Relaxed structures from a DFT study of these cases:
- an O vacancy with added S near the interface of amorphous SiO2 on amorphous InGaZnO4 (model 2)
- an O vacancy near the interface of amorphous SiO2 on amorphous InGaZnO4 (model 2)

They can include metastable forms and reference structures, such as a clean host or a free molecule. Learned potentials proposed many of the starting structures, and made any amorphous part.

A periodic cell (Ga20In20O149SSi35Zn20, charge +1, net moment 1 μB), relaxed in HSE06:
245
Lattice="11 0 0 0 11 0 0 0 26.7144" pbc="T T T"
O 7.022 1.461 0.099
In 8.453 5.812 0.072
O 3.591 9.037 0.068
Zn 9.05 1.182 0.176
O 7.305 3.95 0.447
Zn 10.78 3.538 0.531
O 6.721 6.92 0.639
O 6.82 9.493 0.808
Zn 5.9 0.159 0.852
O 9.773 10.552 0.907
Ga 2.604 10.486 1.014
Zn 2.688 7.543 1.13
O 9.794 7.824 1.181
Zn 2.417 2.54 1.638
O 3.962 6.25 1.65
O 4.257 0.063 1.732
O 1.534 9.139 1.749
O 9.607 2.448 1.801
O 1.65 0.833 2.04
O 1.069 4.044 1.951
O 9.068 5.371 2.078
In 8.538 9.227 2.126
Zn 10.612 0.697 2.348
Zn 10.664 6.596 2.354
In 7.919 3.527 2.496
In 5.741 6.69 2.478
O 3.592 3.314 2.877
O 1.492 6.799 2.957
In 2.865 5.21 3.099
O 6.669 2.052 3.288
O 7.456 7.742 3.266
Ga 4.61 10.334 3.42
O 6.71 5.04 3.458
O 9.037 10.78 3.482
In 10.968 3.544 3.613
Ga 1.783 8.562 3.563
O 3.677 8.775 3.658
O 6.398 10.281 3.725
Zn 1.95 0.772 4.039
Zn 4.875 2.416 3.964
Ga 8.368 6.09 3.974
Ga 7.498 0.7 4.228
O 0.249 1.637 4.21
O 10.049 6.819 4.306
O 9.154 4.105 4.386
O 4.505 6.271 4.368
O 3.838 0.659 4.465
O 1.039 9.993 4.509
O 1.573 4.557 4.948
Zn 6.923 8.714 4.997
Zn 10.134 0.197 5.123
Ga 5.815 5.129 5.174
Ga 3.882 7.726 5.417
O 4.576 3.697 5.507
O 7.184 6.59 5.544
O 1.965 7.8 5.483
O 8.604 1.401 5.563
In 0.398 6.257 5.731
O 5.149 9.028 5.979
Ga 2.819 3.682 6.09
O 8.141 9.778 6.147
O 6.06 1.12 6.288
Ga 1.239 9.549 6.328
In 8.989 3.274 6.379
O 6.988 4.269 6.431
In 4.253 0.225 6.523
O 2.526 1.903 6.542
O 0.125 0.031 6.806
O 9.55 5.313 6.981
O 4.252 6.726 7.028
Zn 7.716 0.481 7.193
Ga 7.778 5.862 7.214
Zn 6.095 2.784 7.29
O 2.773 9.91 7.261
Ga 0.902 1.542 7.44
O 10.83 3.02 7.444
S 10.773 8.187 7.506
O 1.367 5.839 7.639
Zn 5.638 7.995 7.605
Ga 8.623 8.899 7.634
O 2.886 4.265 7.88
O 7.512 7.528 8.065
O 8.03 2.232 8.16
Ga 3.145 6.145 8.346
Zn 10.912 4.702 8.371
O 4.406 0.654 8.666
Zn 3.269 2.506 8.879
O 5.337 3.144 9.009
O 7.316 5.18 9.004
O 8.108 10.038 8.999
O 1.607 1.405 9.146
In 3.449 9.835 9.21
O 5.136 8.676 9.306
O 2.368 7.543 9.587
Ga 0.511 7.575 9.612
O 10.421 6.091 9.69
O 4.297 5.871 9.813
Ga 8.548 2.447 9.896
Ga 5.725 4.707 9.877
Ga 8.657 5.697 10.14
O 9.949 1.288 10.168
Zn 9.524 10.433 10.274
In 5.286 1.402 10.424
In 6.804 8.875 10.492
Ga 0.632 1.892 10.606
O 10.94 9.002 10.702
O 9.081 4.009 10.782
O 3.657 2.613 10.861
O 0.988 3.66 11.03
O 7.252 1.911 11.145
O 3.173 10.518 11.091
Ga 3.767 7.033 11.211
O 8.043 7.063 11.205
O 5.808 10.61 11.421
Ga 2.703 3.83 11.744
O 6.086 4.748 11.683
O 8.411 9.681 11.774
In 1.401 9.993 11.92
O 5.383 7.834 11.979
Zn 10.544 4.553 12.054
O 0.791 0.996 12.21
O 3.061 5.602 12.267
O 2.748 8.201 12.32
In 9.601 8.049 12.444
O 10.842 6.399 12.493
Zn 7.065 3.345 12.595
In 7.328 0.282 12.7
In 4.3 9.684 12.778
In 6.753 6.349 12.852
Zn 1.455 7.023 13.24
O 2.595 3.384 13.523
O 0.316 8.944 13.54
O 6.154 1.964 13.611
O 8.071 4.678 13.653
O 10.356 3.456 13.761
O 8.888 0.644 13.922
O 2.41 10.424 13.899
In 0.945 2.078 13.959
O 8.206 7.468 13.956
O 5.605 10.573 14.169
In 3.467 5.064 14.319
O 5.281 6.194 14.439
Si 9.163 4.064 14.702
Si 1.13 9.834 14.668
Si 5.574 1.071 14.836
O 0.123 0.052 15.075
O 2.15 6.515 15.1
Si 9.476 10.944 15.214
O 4.096 1.527 15.285
O 8.99 9.424 15.377
Si 8.155 8.065 15.464
O 8.35 2.986 15.58
O 4.021 8.203 15.642
Si 5.299 7.214 15.734
O 1.612 2.469 15.802
O 9.839 5.067 15.797
O 6.575 8.165 15.803
O 1.467 8.932 15.946
O 6.547 1.166 16.132
Si 2.533 7.739 16.126
Si 3.137 2.434 16.197
O 3.875 3.993 16.2
O 9.115 0.691 16.585
Si 7.957 1.808 16.602
O 8.783 7.217 16.657
O 5.132 6.203 16.98
Si 9.395 5.821 17.164
Si 4.673 4.738 17.475
O 3.185 1.978 17.723
O 2.607 7.421 17.684
O 5.938 3.878 17.891
O 8.281 4.991 17.968
O 7.942 2.354 18.112
O 10.585 6.163 18.191
O 0.762 0.799 18.402
Si 7.405 3.792 18.58
O 3.661 4.85 18.693
Si 2.018 1.786 18.816
Si 2.597 7.905 19.233
O 9.871 9.784 19.217
O 1.404 3.204 19.274
O 3.011 9.45 19.429
Si 10.865 0.049 19.541
Si 10.874 6.561 19.743
O 1.137 7.554 19.789
O 2.883 1.079 19.986
O 3.644 7.048 20.088
O 7.386 3.869 20.175
Si 3.811 5.457 20.197
O 9.948 1.143 20.325
O 9.693 7.441 20.423
O 0.154 5.17 20.535
Si 2.561 10.589 20.504
Si 9.291 9.004 20.561
O 0.966 10.477 20.59
Si 1.272 4.002 20.676
O 5.28 5.261 20.746
O 7.699 9.069 20.9
O 2.675 4.724 21.063
Si 6.501 4.457 21.392
O 7.773 0.555 21.83
Si 9.393 0.601 21.755
O 0.981 2.868 21.781
O 9.818 9.992 21.79
O 3.193 10.453 21.95
O 5.865 3.232 22.214
Si 7.248 10.03 22.157
O 7.338 5.478 22.276
O 5.66 9.887 22.252
O 10.03 1.513 22.918
Si 4.414 10.604 22.967
Si 0.448 2.26 23.164
O 4.878 1.095 23.348
O 8.831 7.429 23.31
O 9.645 5.019 23.363
Si 8.289 5.908 23.502
Si 5.317 2.617 23.574
O 7.856 9.756 23.643
O 1.382 1.216 23.994
O 3.972 3.362 24.135
O 0.448 3.466 24.219
O 0.991 5.982 24.199
Si 8.895 8.699 24.308
O 3.909 9.912 24.321
Si 10.801 4.909 24.454
O 6.482 2.812 24.693
O 3.271 7.333 24.72
O 10.335 9.202 24.755
O 7.617 5.676 24.916
Si 2.101 6.371 25.303
O 5.627 8.325 25.345
Si 4.046 8.644 25.289
Si 1.241 1.267 25.616
Si 3.501 3.531 25.663
O 8.202 8.232 25.725
O 2.79 4.965 25.859
O 10.279 4.95 26.006
O 10.834 1.829 26.188
O 2.425 2.361 26.2
O 1.571 10.799 26.202
Si 6.409 2.919 26.309
O 1.347 7.173 26.485
Si 6.769 8.261 26.45
O 4.804 3.193 26.61
In 0.034 9.031 26.672

A periodic cell (Ga20In20O149SSi35Zn20), relaxed in HSE06:
245
Lattice="11 0 0 0 11 0 0 0 26.7144" pbc="T T T"
O 7.013 1.469 0.079
In 8.459 5.819 0.103
O 3.575 9.05 0.076
Zn 9.046 1.181 0.19
O 7.292 3.964 0.466
Zn 10.742 3.545 0.575
O 6.725 6.931 0.638
O 6.828 9.507 0.824
Zn 5.913 0.18 0.879
O 9.78 10.554 0.927
Ga 2.589 10.515 1.041
Zn 2.692 7.555 1.158
O 9.79 7.815 1.203
O 3.98 6.245 1.639
O 4.26 0.065 1.728
Zn 2.359 2.56 1.68
O 9.559 2.428 1.76
O 1.516 9.162 1.753
O 1.03 4.069 1.992
O 1.659 0.842 2.091
O 9.081 5.354 2.095
In 8.542 9.235 2.152
Zn 10.617 0.735 2.369
Zn 10.674 6.592 2.388
In 7.924 3.507 2.525
In 5.761 6.666 2.48
O 3.547 3.322 2.914
O 1.522 6.829 2.915
In 2.877 5.24 3.116
O 6.667 2.01 3.273
O 7.48 7.718 3.269
Ga 4.603 10.312 3.404
O 6.713 5.023 3.472
O 9.024 10.789 3.498
Ga 1.767 8.582 3.575
O 3.663 8.76 3.646
In 10.997 3.644 3.723
O 6.39 10.249 3.722
Zn 4.878 2.392 3.936
Ga 8.392 6.071 4.008
Zn 1.951 0.849 4.167
O 0.202 1.684 4.171
Ga 7.473 0.673 4.274
O 4.51 6.265 4.348
O 10.104 6.738 4.347
O 9.123 4.102 4.417
O 3.882 0.637 4.46
O 1.043 10.024 4.515
O 1.565 4.615 5.02
Zn 6.894 8.681 4.994
Zn 10.11 0.25 5.117
Ga 5.806 5.12 5.189
Ga 3.853 7.696 5.41
O 4.593 3.663 5.464
O 7.195 6.59 5.546
O 1.95 7.801 5.489
O 8.577 1.431 5.584
In 0.387 6.312 5.925
Ga 2.827 3.577 6.027
O 5.109 8.989 5.987
O 8.057 9.817 6.105
O 6.048 1.122 6.318
O 2.378 1.798 6.273
Ga 1.2 9.597 6.333
In 8.984 3.299 6.428
In 4.282 0.141 6.516
O 6.97 4.289 6.466
O 0.068 0.072 6.796
O 9.555 5.339 7.038
O 4.281 6.607 6.972
Zn 7.708 0.517 7.238
Ga 7.77 5.887 7.236
Zn 6.07 2.795 7.315
O 2.741 9.918 7.254
Ga 0.886 1.57 7.403
O 10.86 3.08 7.442
S 10.671 8.305 7.475
Zn 5.574 7.934 7.622
Ga 8.538 8.961 7.604
O 2.974 4.016 7.805
O 1.361 6.12 7.956
O 7.478 7.562 8.057
O 8.05 2.277 8.168
Ga 3.176 5.82 8.196
Zn 0.011 4.724 8.43
O 4.359 0.665 8.659
Zn 3.284 2.447 8.899
O 7.277 5.234 9.02
O 8.062 10.127 8.958
O 1.591 1.377 9.101
O 5.439 3.113 9.091
In 3.385 9.823 9.232
O 5.144 8.757 9.255
Ga 0.61 7.507 9.432
O 10.413 6.106 9.738
O 4.204 5.84 9.763
O 2.406 7.859 9.787
Ga 8.537 2.455 9.915
Ga 5.695 4.725 9.901
O 9.936 1.286 10.142
Ga 8.653 5.712 10.131
Zn 9.536 10.412 10.222
In 5.277 1.397 10.437
In 6.77 8.901 10.478
Ga 0.626 1.871 10.572
O 10.903 8.962 10.651
O 9.037 4.024 10.804
O 3.636 2.615 10.86
O 0.959 3.657 10.978
Ga 3.658 7.109 11.149
O 3.165 10.554 11.124
O 7.259 1.908 11.169
O 8.011 7.076 11.187
O 5.79 10.623 11.436
Ga 2.672 3.858 11.699
O 6.04 4.764 11.707
O 8.39 9.694 11.728
O 5.329 7.843 11.91
In 1.379 9.935 11.864
Zn 10.529 4.551 12.046
O 0.772 0.972 12.171
O 3.003 5.636 12.211
In 9.603 8.047 12.357
O 2.742 8.226 12.46
Zn 7.069 3.368 12.59
O 10.794 6.372 12.583
In 7.33 0.288 12.686
In 6.718 6.391 12.818
In 4.263 9.719 12.797
Zn 1.407 7.037 13.265
O 2.577 3.411 13.483
O 0.274 8.982 13.519
O 6.158 1.979 13.611
O 10.347 3.424 13.747
O 8.067 4.688 13.669
In 0.961 2.045 13.918
O 8.176 7.516 13.907
O 2.365 10.506 13.905
O 8.849 0.62 13.953
O 5.586 10.587 14.178
In 3.452 5.094 14.259
O 5.259 6.222 14.419
Si 1.101 9.862 14.643
Si 9.169 4.05 14.692
Si 5.568 1.089 14.827
O 0.095 0.064 15.098
O 2.143 6.508 15.114
Si 9.455 10.931 15.239
O 4.092 1.559 15.27
Si 8.14 8.06 15.431
O 8.997 9.406 15.425
O 8.354 2.982 15.589
O 4.005 8.229 15.636
Si 5.281 7.238 15.714
O 1.604 2.487 15.765
O 9.864 5.032 15.801
O 6.561 8.182 15.784
O 1.444 8.936 15.909
O 6.524 1.181 16.139
Si 2.516 7.755 16.107
Si 3.126 2.466 16.169
O 3.863 4.024 16.178
O 9.085 0.68 16.611
Si 7.941 1.809 16.606
O 8.738 7.166 16.608
O 5.119 6.231 16.966
Si 9.398 5.807 17.145
Si 4.666 4.762 17.448
O 3.171 2.014 17.7
O 2.589 7.455 17.673
O 5.941 3.913 17.864
O 8.311 4.977 17.989
O 7.913 2.352 18.12
O 10.576 6.203 18.172
O 0.761 0.821 18.398
Si 7.395 3.799 18.576
O 3.673 4.865 18.686
Si 2.017 1.811 18.8
Si 2.59 7.93 19.22
O 9.881 9.805 19.222
O 1.399 3.224 19.27
O 3.007 9.473 19.426
Si 10.869 0.075 19.541
Si 10.869 6.583 19.727
O 1.134 7.574 19.788
O 2.893 1.105 19.965
O 3.643 7.072 20.068
O 7.352 3.879 20.173
Si 3.812 5.482 20.185
O 9.948 1.164 20.326
O 9.692 7.462 20.42
O 0.146 5.189 20.517
Si 2.57 10.62 20.497
Si 9.297 9.025 20.565
O 0.975 10.516 20.595
Si 1.268 4.025 20.67
O 5.27 5.297 20.767
O 7.707 9.093 20.909
O 2.668 4.755 21.048
Si 6.486 4.473 21.401
O 7.782 0.576 21.84
Si 9.402 0.621 21.759
O 0.986 2.894 21.782
O 9.829 10.012 21.791
O 3.215 10.49 21.938
O 5.839 3.25 22.219
Si 7.261 10.05 22.172
O 7.343 5.474 22.29
O 5.673 9.904 22.27
O 10.042 1.534 22.919
Si 4.42 10.62 22.978
Si 0.46 2.283 23.17
O 8.82 7.442 23.315
O 4.889 1.108 23.371
O 9.654 5.037 23.375
Si 8.292 5.917 23.517
Si 5.309 2.638 23.589
O 7.879 9.778 23.651
O 1.391 1.238 24.001
O 3.959 3.37 24.15
O 0.46 3.489 24.221
O 0.993 6.001 24.215
Si 8.904 8.708 24.322
O 3.897 9.915 24.316
Si 10.806 4.925 24.472
O 6.478 2.853 24.698
O 3.278 7.343 24.73
O 10.349 9.191 24.772
O 7.629 5.689 24.935
Si 2.105 6.388 25.32
Si 4.041 8.66 25.305
O 5.627 8.357 25.36
Si 1.238 1.289 25.628
Si 3.495 3.543 25.683
O 8.201 8.253 25.732
O 2.792 4.981 25.872
O 10.282 4.957 26.02
O 10.828 1.847 26.184
O 2.414 2.384 26.218
O 1.575 10.826 26.214
Si 6.407 2.936 26.319
O 1.353 7.188 26.498
Si 6.772 8.281 26.464
O 4.801 3.203 26.62
In 0.037 9.035 26.704

A periodic cell (Ga20In20O149SSi35Zn20, charge +3, net moment 1 μB), relaxed in HSE06:
245
Lattice="11 0 0 0 11 0 0 0 26.7144" pbc="T T T"
O 3.615 9.11 0.04
Zn 9.029 1.191 0.212
O 6.984 1.402 0.151
Zn 10.709 3.631 0.535
O 7.232 3.879 0.462
Zn 5.812 0.058 0.724
O 6.682 6.846 0.651
O 6.797 9.438 0.796
Zn 2.731 7.612 1.018
Ga 2.592 10.531 1.011
O 9.757 10.527 0.989
O 9.786 8.077 1.365
Zn 2.391 2.554 1.598
O 4.234 0.123 1.72
O 3.884 6.308 1.672
O 1.567 9.12 1.723
O 9.581 2.487 1.838
O 9.161 5.411 1.772
O 1.051 4.076 1.947
O 1.622 0.845 2.049
In 8.335 9.397 2.296
Zn 10.575 0.718 2.417
Zn 10.554 6.603 2.351
In 7.889 3.583 2.525
In 5.687 6.73 2.498
O 3.571 3.333 2.834
In 2.798 5.204 3.049
O 1.338 6.81 3.155
O 7.364 7.787 3.33
Ga 4.629 10.409 3.397
O 6.638 2.19 3.454
O 6.718 5.119 3.475
Ga 1.843 8.642 3.533
O 8.981 10.92 3.545
In 10.93 3.518 3.586
O 3.739 8.822 3.611
O 6.423 10.355 3.707
Zn 1.962 0.804 4.025
Zn 4.798 2.497 4.01
Ga 8.242 6.157 4.18
O 0.268 1.657 4.255
O 9.133 4.211 4.315
O 9.879 6.961 4.268
Ga 7.396 0.825 4.434
O 4.468 6.292 4.361
O 3.839 0.69 4.513
O 1.042 10.041 4.49
O 1.538 4.568 4.905
Zn 6.93 8.791 5.047
Zn 10.132 0.185 5.16
Ga 5.733 5.124 5.208
In 0.545 6.396 5.268
Ga 3.926 7.756 5.417
O 2.05 7.932 5.432
O 4.441 3.778 5.554
O 7.056 6.601 5.645
O 8.68 1.429 5.664
O 5.185 9.046 6.007
O 8.273 9.709 6.141
O 6.213 1.032 6.219
Ga 2.715 3.824 6.223
Ga 1.295 9.598 6.321
In 9.003 3.311 6.394
O 6.923 4.224 6.403
In 4.394 0.146 6.516
O 0.154 0.028 6.839
O 2.6 2.064 6.803
O 9.422 5.277 6.972
O 4.183 6.77 7.06
Zn 7.892 0.414 7.315
Zn 6.185 2.694 7.325
Ga 7.694 5.793 7.283
O 0.598 6.785 7.32
O 2.831 9.959 7.263
O 10.86 3.053 7.394
Ga 0.89 1.563 7.495
Zn 5.644 7.961 7.644
Ga 8.736 8.759 7.608
S 0.039 8.241 7.739
O 2.256 4.678 7.834
Zn 0.089 4.864 8.105
O 7.52 7.5 8.118
O 8.025 2.221 8.211
Ga 3.129 6.181 8.429
O 4.549 0.625 8.633
Zn 3.295 2.366 8.804
O 5.243 3.157 8.921
O 8.234 10.002 8.915
O 7.304 5.111 9.038
O 1.609 1.306 9.185
In 3.473 9.919 9.222
O 5.107 8.671 9.319
O 10.387 6.051 9.54
O 2.279 7.283 9.737
O 4.373 5.874 9.791
Ga 8.579 2.454 9.937
Ga 5.716 4.64 9.891
Ga 8.678 5.655 10.123
O 9.969 1.278 10.17
Ga 0.53 7.235 10.337
Zn 9.561 10.413 10.276
In 5.31 1.406 10.449
In 6.812 8.836 10.485
Ga 0.652 1.878 10.626
O 3.659 2.59 10.803
O 10.944 8.987 10.837
O 9.076 4.002 10.855
O 1.026 3.641 11.039
O 7.255 1.907 11.146
O 3.186 10.54 11.102
Ga 3.819 6.981 11.231
O 8.117 7.033 11.219
O 5.82 10.59 11.402
Ga 2.743 3.799 11.742
O 6.076 4.699 11.691
O 8.385 9.681 11.743
Zn 10.589 4.527 12.028
O 5.441 7.8 11.971
In 1.427 10.015 11.965
O 0.076 6.516 12.108
O 0.79 0.995 12.236
O 3.098 5.57 12.276
O 2.804 8.199 12.296
In 9.598 8.122 12.496
Zn 7.076 3.322 12.623
In 7.325 0.271 12.709
In 6.793 6.305 12.845
In 4.337 9.66 12.776
Zn 1.54 7.067 13.304
O 2.639 3.34 13.512
O 6.133 1.94 13.595
O 8.088 4.659 13.65
O 0.361 8.837 13.613
O 10.424 3.544 13.753
O 8.935 0.63 13.872
O 2.422 10.375 13.903
In 0.958 2.087 13.968
O 8.309 7.371 13.964
O 5.632 10.549 14.162
In 3.5 5.013 14.332
O 5.304 6.15 14.414
Si 9.188 4.068 14.703
Si 1.16 9.793 14.711
Si 5.571 1.049 14.836
O 0.141 0.011 15.062
O 2.17 6.491 15.101
Si 9.493 10.92 15.177
O 4.088 1.473 15.287
O 8.995 9.398 15.28
O 8.421 2.929 15.532
Si 8.199 8.026 15.459
O 4.056 8.152 15.643
Si 5.332 7.158 15.719
O 6.612 8.107 15.742
O 1.614 2.456 15.805
O 9.825 5.082 15.8
O 1.523 8.916 15.994
O 6.562 1.167 16.11
Si 3.139 2.39 16.208
O 3.889 3.941 16.194
Si 2.572 7.704 16.153
O 9.113 0.631 16.557
Si 7.987 1.779 16.575
O 8.829 7.243 16.688
O 5.173 6.141 16.957
Si 9.385 5.814 17.186
Si 4.684 4.69 17.472
O 3.171 1.917 17.725
O 2.643 7.361 17.7
O 5.929 3.805 17.893
O 8.231 4.991 17.938
O 7.994 2.342 18.071
O 10.571 6.103 18.223
O 0.732 0.753 18.4
Si 7.41 3.754 18.557
O 3.643 4.826 18.66
Si 1.993 1.734 18.813
Si 2.6 7.859 19.248
O 9.837 9.735 19.232
O 1.387 3.163 19.252
O 3.007 9.405 19.435
Si 10.835 0.001 19.54
Si 10.876 6.518 19.767
O 1.131 7.52 19.781
O 2.85 1.032 19.991
O 3.629 6.995 20.118
O 7.404 3.785 20.152
Si 3.806 5.405 20.174
O 9.919 1.089 20.334
O 9.698 7.395 20.457
Si 2.529 10.539 20.5
O 0.174 5.132 20.56
Si 9.28 8.954 20.583
O 0.936 10.418 20.583
Si 1.279 3.95 20.66
O 5.291 5.196 20.667
O 7.687 9.006 20.927
O 2.695 4.644 21.049
Si 6.529 4.449 21.333
Si 9.374 0.554 21.767
O 0.984 2.804 21.758
O 9.794 9.944 21.822
O 7.758 0.5 21.881
O 3.142 10.398 21.96
O 7.397 5.549 22.091
O 5.632 9.871 22.226
Si 7.223 9.973 22.168
O 5.929 3.295 22.271
O 10.011 1.485 22.921
Si 4.393 10.61 22.92
Si 0.434 2.224 23.138
O 4.823 1.124 23.242
O 9.634 4.953 23.281
O 8.909 7.374 23.335
Si 8.293 5.871 23.377
Si 5.298 2.617 23.556
O 7.775 9.647 23.675
O 1.34 1.182 24.01
O 3.958 3.369 24.133
O 0.467 3.446 24.187
O 0.964 5.987 24.174
Si 8.865 8.642 24.323
O 3.957 9.951 24.323
Si 10.79 4.881 24.374
O 6.428 2.705 24.729
O 7.49 5.578 24.721
O 3.228 7.37 24.74
O 10.261 9.25 24.788
Si 2.058 6.383 25.285
Si 4.06 8.666 25.259
O 5.625 8.279 25.355
Si 1.178 1.294 25.617
Si 3.461 3.538 25.647
O 8.214 8.077 25.751
O 10.219 4.934 25.905
O 2.76 4.983 25.855
O 10.777 1.845 26.221
O 2.367 2.378 26.195
O 1.513 10.82 26.226
Si 6.334 2.833 26.331
O 1.295 7.195 26.479
Si 6.767 8.182 26.459
O 4.739 3.16 26.622
In 8.289 5.637 26.568
In 0.07 9.115 26.626

A periodic cell (Ga20In20O149SSi35Zn20, charge +1, net moment 1 μB), relaxed in HSE06:
245
Lattice="11 0 0 0 11 0 0 0 26.7144" pbc="T T T"
O 7.014 1.454 0.085
In 8.426 5.807 0.076
O 3.569 9.049 0.063
Zn 9.044 1.176 0.19
O 7.291 3.941 0.442
Zn 10.759 3.537 0.538
O 6.686 6.911 0.643
Zn 5.887 0.156 0.829
O 6.8 9.486 0.817
O 9.761 10.547 0.927
Ga 2.584 10.495 1.031
Zn 2.681 7.563 1.128
O 9.764 7.825 1.181
O 4.252 0.06 1.72
Zn 2.397 2.527 1.65
O 3.918 6.26 1.667
O 9.59 2.443 1.805
O 1.526 9.127 1.761
O 1.049 4.036 1.959
O 1.644 0.823 2.078
O 9.04 5.367 2.075
In 8.508 9.218 2.148
Zn 10.594 0.681 2.378
Zn 10.623 6.602 2.359
In 7.892 3.514 2.495
In 5.705 6.685 2.492
O 3.599 3.329 2.839
O 1.426 6.791 3.044
In 2.825 5.201 3.104
O 6.649 2.036 3.295
O 7.414 7.726 3.275
Ga 4.608 10.32 3.399
O 6.67 5.02 3.454
O 9.002 10.763 3.494
In 10.937 3.518 3.611
Ga 1.774 8.585 3.577
O 3.673 8.766 3.655
O 6.383 10.253 3.76
Zn 4.844 2.411 3.946
Ga 8.32 6.073 3.983
Zn 1.932 0.793 4.117
O 0.199 1.613 4.213
Ga 7.462 0.691 4.259
O 9.972 6.868 4.3
O 3.845 0.644 4.448
O 9.12 4.099 4.367
O 4.466 6.251 4.385
O 1.008 10.003 4.543
O 1.552 4.536 4.934
Zn 6.912 8.688 5.037
Zn 10.113 0.131 5.135
Ga 5.772 5.087 5.173
Ga 3.862 7.706 5.439
O 4.531 3.663 5.509
O 7.125 6.561 5.549
O 1.955 7.846 5.467
O 8.605 1.371 5.572
In 0.422 6.298 5.59
O 5.133 8.997 6.021
Ga 2.775 3.652 6.119
O 8.197 9.705 6.172
O 6.095 1.056 6.273
O 2.443 1.845 6.423
In 8.966 3.258 6.362
O 6.948 4.228 6.427
Ga 1.206 9.508 6.37
In 4.272 0.176 6.483
O 9.489 5.305 6.911
O 0.073 10.977 6.856
O 4.135 6.718 7.066
Zn 7.761 0.417 7.2
Ga 7.736 5.832 7.209
Zn 6.106 2.716 7.292
O 2.76 9.919 7.27
Ga 0.882 1.515 7.421
O 10.815 3.003 7.412
O 1.186 6.122 7.532
Zn 5.543 7.934 7.67
Ga 8.669 8.793 7.651
S 10.88 8.171 7.755
O 2.774 4.203 7.901
O 7.448 7.5 8.075
O 8.041 2.186 8.164
Zn 10.935 4.754 8.194
Ga 3.004 6.041 8.344
O 4.43 0.703 8.619
Zn 3.277 2.562 8.879
O 5.379 3.113 9.017
O 7.321 5.127 8.993
O 8.117 9.968 9.003
O 1.633 1.385 9.119
In 3.431 9.968 9.202
O 5.026 8.67 9.36
O 10.331 5.973 9.612
O 4.325 5.845 9.756
O 2.274 7.234 9.788
Ga 8.572 2.419 9.891
Ga 5.724 4.69 9.861
O 9.98 1.265 10.155
Ga 8.612 5.636 10.161
Ga 0.492 7.25 10.228
Zn 9.537 10.404 10.253
In 5.306 1.425 10.406
In 6.783 8.872 10.465
Ga 0.667 1.884 10.581
O 10.926 8.994 10.818
O 3.668 2.619 10.858
O 9.018 3.964 10.884
O 1.021 3.654 11.026
O 7.275 1.879 11.134
Ga 3.774 7.03 11.134
O 3.154 10.576 11.095
O 8.095 7.05 11.227
O 5.8 10.619 11.395
Ga 2.738 3.853 11.737
O 6.115 4.748 11.666
O 8.379 9.696 11.774
Zn 10.577 4.56 11.984
O 5.42 7.826 11.958
In 1.408 10.018 11.954
O 0.057 6.539 12.095
O 0.788 1.018 12.212
O 3.095 5.623 12.271
O 2.804 8.244 12.3
Zn 7.143 3.357 12.541
In 9.594 8.124 12.471
In 7.327 0.3 12.689
In 4.33 9.697 12.744
In 6.766 6.353 12.836
Zn 1.541 7.082 13.247
O 2.62 3.402 13.516
O 6.173 2.006 13.589
O 0.344 8.872 13.612
O 10.42 3.577 13.742
O 8.086 4.7 13.656
O 8.906 0.671 13.902
In 0.96 2.119 13.935
O 2.403 10.423 13.905
O 8.291 7.417 13.972
O 5.617 10.611 14.148
In 3.499 5.074 14.311
O 5.305 6.196 14.435
Si 9.193 4.108 14.695
Si 1.143 9.831 14.702
Si 5.587 1.115 14.81
O 0.125 0.047 15.07
O 2.162 6.539 15.088
Si 9.48 10.96 15.194
O 4.106 1.553 15.269
O 8.987 9.439 15.323
Si 8.19 8.065 15.462
O 8.437 2.987 15.562
Si 5.324 7.209 15.731
O 4.048 8.199 15.657
O 1.612 2.48 15.785
O 9.839 5.125 15.794
O 6.603 8.159 15.764
O 1.509 8.959 15.994
O 6.562 1.221 16.106
Si 2.557 7.746 16.141
Si 3.139 2.448 16.185
O 3.876 4.008 16.198
O 9.108 0.679 16.577
Si 7.984 1.829 16.584
O 8.812 7.269 16.692
O 5.166 6.199 16.979
Si 9.395 5.85 17.178
Si 4.682 4.742 17.476
O 3.176 1.984 17.708
O 2.626 7.395 17.691
O 5.936 3.867 17.894
O 8.258 5.02 17.951
O 7.972 2.381 18.09
O 10.585 6.151 18.212
O 0.756 0.803 18.394
Si 7.41 3.804 18.574
O 3.664 4.86 18.687
Si 2.014 1.786 18.808
Si 2.605 7.898 19.237
O 9.869 9.781 19.216
O 1.406 3.204 19.275
O 3.016 9.444 19.417
Si 10.862 0.049 19.536
Si 10.882 6.558 19.761
O 1.142 7.554 19.788
O 2.887 1.073 19.968
O 3.645 7.045 20.103
O 7.397 3.867 20.17
Si 3.819 5.455 20.197
O 9.947 1.141 20.321
O 9.701 7.442 20.436
Si 2.563 10.585 20.49
O 0.169 5.17 20.553
Si 9.294 9.004 20.566
O 0.969 10.475 20.577
Si 1.283 3.995 20.683
O 5.293 5.26 20.727
O 7.702 9.066 20.903
O 2.69 4.71 21.063
Si 6.505 4.452 21.387
O 7.771 0.553 21.826
Si 9.39 0.602 21.752
O 0.991 2.858 21.785
O 9.821 9.995 21.79
O 3.193 10.45 21.936
O 5.854 3.232 22.205
O 5.657 9.884 22.249
Si 7.245 10.028 22.157
O 7.337 5.473 22.273
O 10.024 1.519 22.913
Si 4.408 10.602 22.96
Si 0.445 2.258 23.168
O 4.87 1.094 23.337
O 8.817 7.426 23.316
O 9.636 5.015 23.367
Si 8.279 5.903 23.506
Si 5.305 2.617 23.567
O 7.851 9.757 23.643
O 1.369 1.21 24.001
O 3.958 3.357 24.131
O 0.444 3.468 24.218
O 0.975 5.984 24.21
Si 8.878 8.694 24.318
O 3.894 9.911 24.311
Si 10.789 4.906 24.46
O 6.472 2.812 24.683
O 3.251 7.335 24.727
O 10.318 9.196 24.766
O 7.6 5.67 24.916
Si 2.087 6.369 25.315
O 5.608 8.33 25.349
Si 4.027 8.649 25.288
Si 1.224 1.266 25.623
Si 3.488 3.525 25.662
O 8.177 8.226 25.728
O 2.781 4.961 25.86
O 10.26 4.945 26.009
O 10.818 1.832 26.188
O 2.411 2.357 26.201
O 1.547 10.8 26.219
Si 6.399 2.913 26.299
O 1.332 7.166 26.5
Si 6.746 8.255 26.459
O 4.794 3.183 26.6
In 0.011 9.031 26.685
